Relaxed structures: Fm-3m Al(100) on Cmc21 Al4CO4(010)

13 cells of Al(100) on 2 of Al4CO4(010), with [01-2] along [001]; the film is strained by +4.8% and −3.5% in the plane and −0.4% along its normal. The learned potential PET-MAD placed the film on the substrate, for up to three pairs of terminations. DFT then relaxed up to 6 Å on each side of the interface, with the rest of the substrate held and the rest of the film rigid, and the same atoms of each slab alone.

The interface (Al158C20O80), relaxed in r2SCAN+rVV10:
258
Lattice="0 9.0732 0 -11.4638 0 0 0 0 46.08" pbc="T T F"
O -8.602 0.694 6.54
O -2.87 0.694 6.54
C -5.736 2.744 7.053
C -0.004 2.744 7.053
Al -9.935 1.727 7.318
Al -7.269 1.728 7.318
Al -4.203 1.727 7.318
Al -1.537 1.728 7.318
Al -8.6 8.577 7.994
Al -2.869 8.577 7.994
O -8.602 2.646 8.149
O -2.87 2.646 8.149
O -10.104 0.247 8.421
O -7.097 0.248 8.42
O -4.372 0.247 8.421
O -1.365 0.248 8.42
Al -5.731 4.031 8.361
Al 0.001 4.031 8.361
O -8.599 7.087 8.971
O -2.867 7.087 8.971
O -10.089 4.737 9.261
O -7.107 4.735 9.262
O -4.357 4.737 9.261
O -1.375 4.735 9.262
Al -5.735 9.025 9.429
Al -0.003 9.025 9.429
Al -8.599 3.7 9.538
Al -2.867 3.7 9.538
Al -9.915 6.362 10.045
Al -7.284 6.361 10.045
Al -4.183 6.362 10.045
Al -1.552 6.361 10.045
C -5.735 7.387 10.445
C -0.003 7.387 10.445
O -5.733 1.394 10.48
O -0.001 1.394 10.48
C -8.599 2.945 11.333
C -2.867 2.945 11.333
O -8.6 5.92 11.253
O -2.868 5.92 11.253
Al -10.144 1.898 11.625
Al -7.053 1.9 11.625
Al -4.412 1.898 11.625
Al -1.321 1.9 11.625
Al -5.732 8.337 12.145
Al 0 8.337 12.145
O -10.002 0.299 12.449
O -7.193 0.299 12.449
O -4.27 0.299 12.449
O -1.462 0.299 12.449
O -5.732 2.708 12.512
O 0 2.708 12.512
Al -8.598 4.527 12.49
Al -2.866 4.527 12.49
O -5.732 7.245 13.506
O 0 7.245 13.506
Al -8.598 9.064 13.528
Al -2.866 9.064 13.528
O -10.002 4.835 13.569
O -7.193 4.835 13.569
O -4.27 4.835 13.569
O -1.462 4.835 13.569
Al -5.732 3.8 13.873
Al 0 3.8 13.873
Al -10.153 6.432 14.41
Al -7.043 6.432 14.41
Al -4.421 6.432 14.41
Al -1.311 6.432 14.41
O -8.598 1.405 14.658
O -2.866 1.405 14.658
C -8.598 7.48 14.665
C -2.866 7.48 14.665
C -5.732 2.943 15.602
C 0 2.943 15.602
O -5.732 5.942 15.61
O 0 5.942 15.61
Al -9.909 1.895 15.858
Al -7.287 1.895 15.858
Al -4.177 1.895 15.858
Al -1.555 1.895 15.858
Al -8.598 8.337 16.395
Al -2.866 8.337 16.395
O -10.059 0.299 16.699
O -7.136 0.299 16.699
O -4.327 0.299 16.699
O -1.404 0.299 16.699
Al -5.732 4.527 16.74
Al 0 4.527 16.74
O -8.598 2.708 16.762
O -2.866 2.708 16.762
O -10.059 4.835 17.819
O -7.136 4.835 17.819
O -4.327 4.835 17.819
O -1.404 4.835 17.819
O -8.598 7.245 17.756
O -2.866 7.245 17.756
Al -5.732 9.064 17.778
Al 0 9.064 17.778
Al -8.598 3.8 18.123
Al -2.866 3.8 18.123
Al -9.909 6.432 18.66
Al -7.287 6.432 18.66
Al -4.177 6.432 18.66
Al -1.555 6.432 18.66
O -5.732 1.405 18.908
O 0 1.405 18.908
C -5.732 7.48 18.915
C 0 7.48 18.915
C -8.598 2.943 19.852
C -2.866 2.943 19.852
O -8.598 5.942 19.86
O -2.866 5.942 19.86
Al -10.153 1.895 20.108
Al -7.043 1.895 20.108
Al -4.421 1.895 20.108
Al -1.311 1.895 20.108
Al -5.732 8.337 20.645
Al 0 8.337 20.645
O -10.002 0.299 20.949
O -7.193 0.299 20.949
O -4.27 0.299 20.949
O -1.462 0.299 20.949
O -5.732 2.708 21.012
O 0 2.708 21.012
Al -8.598 4.527 20.99
Al -2.866 4.527 20.99
O -5.732 7.245 22.006
O 0 7.245 22.006
Al -8.598 9.064 22.028
Al -2.866 9.064 22.028
O -10.002 4.835 22.069
O -7.193 4.835 22.069
O -4.27 4.835 22.069
O -1.462 4.835 22.069
Al -11.462 3.792 22.376
Al -5.732 3.799 22.369
Al -10.154 6.431 22.912
Al -7.049 6.435 22.909
Al -4.424 6.43 22.912
Al -1.31 6.428 22.905
C -8.604 7.487 23.149
C -2.862 7.473 23.136
O -8.617 1.378 23.216
O -2.837 1.401 23.176
C -11.457 2.917 24.103
C -5.731 2.909 24.083
O -5.745 5.919 24.11
O -0.005 5.929 24.119
Al -9.917 1.869 24.435
Al -7.288 1.882 24.394
Al -4.164 1.876 24.366
Al -1.535 1.862 24.401
Al -2.828 8.334 24.855
Al -8.608 8.366 24.872
O -4.32 0.253 25.131
O -7.119 0.288 25.209
O -1.359 0.263 25.226
Al -5.752 4.476 25.217
Al -0.003 4.489 25.229
O -10.083 0.287 25.298
O -2.857 2.633 25.339
O -8.589 2.644 25.369
O -8.6 7.173 26.124
O -4.316 4.776 26.241
O -2.806 7.18 26.151
Al -5.69 0.013 26.269
O -10.044 4.796 26.28
O -7.153 4.766 26.314
O -1.413 4.763 26.308
Al -0.02 0.01 26.441
Al -8.616 3.762 26.719
Al -2.887 3.755 26.681
Al -7.272 6.409 27.041
Al -4.169 6.396 26.991
Al -9.902 6.4 27.061
Al -1.54 6.369 27.119
C -5.707 7.429 27.276
C -11.448 7.402 27.488
O -2.921 5.91 28.21
Al -5.162 1.788 28.282
O -8.587 6.022 28.252
Al -0.452 1.502 28.704
Al -9.489 2.679 29.047
Al -5.517 8.287 29.028
Al -2.792 2.705 29.176
Al -2.812 0.043 29.391
Al -11.416 7.611 29.44
Al -7.899 0.442 29.512
Al -6.844 3.328 29.549
Al -0.435 4.216 29.572
Al -3.168 5.389 29.878
Al -8.44 6.691 29.873
Al -5.815 5.787 30.128
Al -5.835 1.302 31.213
Al -4.003 7.537 31.344
Al -0.676 0.207 31.369
Al -8.415 2.119 31.545
Al -11.023 2.768 31.545
Al -10.312 5.593 31.461
Al -1.421 6.506 31.498
Al -9.506 8.523 31.489
Al -2.134 3.675 31.649
Al -4.872 3.843 31.565
Al -6.761 7.864 31.577
Al -3.2 1.162 31.693
Al -7.69 4.817 31.661
Al -5.813 5.982 33.408
Al -3.198 5.382 33.514
Al -8.479 6.796 33.531
Al -11.112 7.473 33.52
Al -2.308 8.175 33.545
Al -4.95 8.886 33.55
Al -7.573 0.491 33.6
Al -10.222 1.145 33.568
Al -1.375 1.881 33.592
Al -6.693 3.188 33.591
Al -9.381 3.938 33.591
Al -0.521 4.693 33.591
Al -4.053 2.579 33.725
Al -0.525 0.126 35.524
Al -3.17 0.824 35.524
Al -5.816 1.521 35.524
Al -8.461 2.219 35.524
Al -11.107 2.917 35.524
Al -2.288 3.615 35.524
Al -4.934 4.313 35.524
Al -7.579 5.011 35.524
Al -10.225 5.709 35.524
Al -1.407 6.407 35.524
Al -4.052 7.105 35.524
Al -6.697 7.803 35.524
Al -9.343 8.501 35.524
Al -7.582 0.474 37.528
Al -10.227 1.172 37.528
Al -1.409 1.87 37.528
Al -4.054 2.568 37.528
Al -6.7 3.266 37.528
Al -9.345 3.964 37.528
Al -0.527 4.662 37.528
Al -3.172 5.36 37.528
Al -5.818 6.058 37.528
Al -8.463 6.756 37.528
Al -11.109 7.454 37.528
Al -2.291 8.152 37.528
Al -4.936 8.849 37.528
Al -0.527 0.122 39.552
Al -3.173 0.82 39.552
Al -5.818 1.518 39.552
Al -8.464 2.216 39.552
Al -11.109 2.913 39.552
Al -2.291 3.611 39.552
Al -4.936 4.309 39.552
Al -7.582 5.007 39.552
Al -10.227 5.705 39.552
Al -1.409 6.403 39.552
Al -4.055 7.101 39.552
Al -6.7 7.799 39.552
Al -9.346 8.497 39.552

The strained slab of Fm-3m Al(100) alone (Al78), relaxed in r2SCAN+rVV10:
78
Lattice="0 9.0732 0 -11.4638 0 0 0 0 24" pbc="T T F"
Al -7.592 0.473 7.022
Al -10.238 1.171 7.022
Al -1.419 1.869 7.022
Al -4.065 2.567 7.022
Al -6.71 3.265 7.022
Al -9.356 3.963 7.022
Al -0.538 4.661 7.022
Al -3.183 5.359 7.022
Al -5.829 6.057 7.022
Al -8.474 6.755 7.022
Al -11.12 7.453 7.022
Al -2.301 8.151 7.022
Al -4.947 8.848 7.022
Al -0.538 0.124 9.038
Al -3.183 0.822 9.038
Al -5.829 1.52 9.038
Al -8.474 2.218 9.038
Al -11.12 2.916 9.038
Al -2.301 3.614 9.038
Al -4.947 4.312 9.038
Al -7.592 5.01 9.038
Al -10.238 5.708 9.038
Al -1.42 6.406 9.038
Al -4.065 7.104 9.038
Al -6.711 7.802 9.038
Al -9.356 8.499 9.038
Al -7.592 0.473 11.069
Al -10.238 1.171 11.069
Al -1.419 1.869 11.069
Al -4.065 2.567 11.069
Al -6.71 3.265 11.069
Al -9.356 3.963 11.069
Al -0.538 4.661 11.069
Al -3.183 5.359 11.069
Al -5.829 6.057 11.069
Al -8.474 6.755 11.069
Al -11.12 7.452 11.069
Al -2.301 8.15 11.069
Al -4.947 8.848 11.069
Al -0.538 0.124 13.005
Al -3.183 0.822 13.005
Al -5.829 1.52 13.005
Al -8.474 2.218 13.005
Al -11.12 2.916 13.005
Al -2.301 3.614 13.005
Al -4.947 4.312 13.005
Al -7.592 5.01 13.005
Al -10.238 5.708 13.005
Al -1.42 6.406 13.005
Al -4.065 7.104 13.005
Al -6.71 7.802 13.005
Al -9.356 8.5 13.005
Al -7.595 0.473 15.008
Al -10.24 1.171 15.008
Al -1.422 1.869 15.008
Al -4.067 2.567 15.008
Al -6.713 3.265 15.008
Al -9.358 3.963 15.008
Al -0.54 4.661 15.008
Al -3.185 5.358 15.008
Al -5.831 6.056 15.008
Al -8.476 6.754 15.008
Al -11.122 7.452 15.008
Al -2.304 8.15 15.008
Al -4.949 8.848 15.008
Al -0.54 0.121 17.033
Al -3.186 0.819 17.033
Al -5.831 1.516 17.033
Al -8.477 2.214 17.033
Al -11.122 2.912 17.033
Al -2.304 3.61 17.033
Al -4.949 4.308 17.033
Al -7.595 5.006 17.033
Al -10.241 5.704 17.033
Al -1.422 6.402 17.033
Al -4.068 7.1 17.033
Al -6.713 7.798 17.033
Al -9.359 8.496 17.033
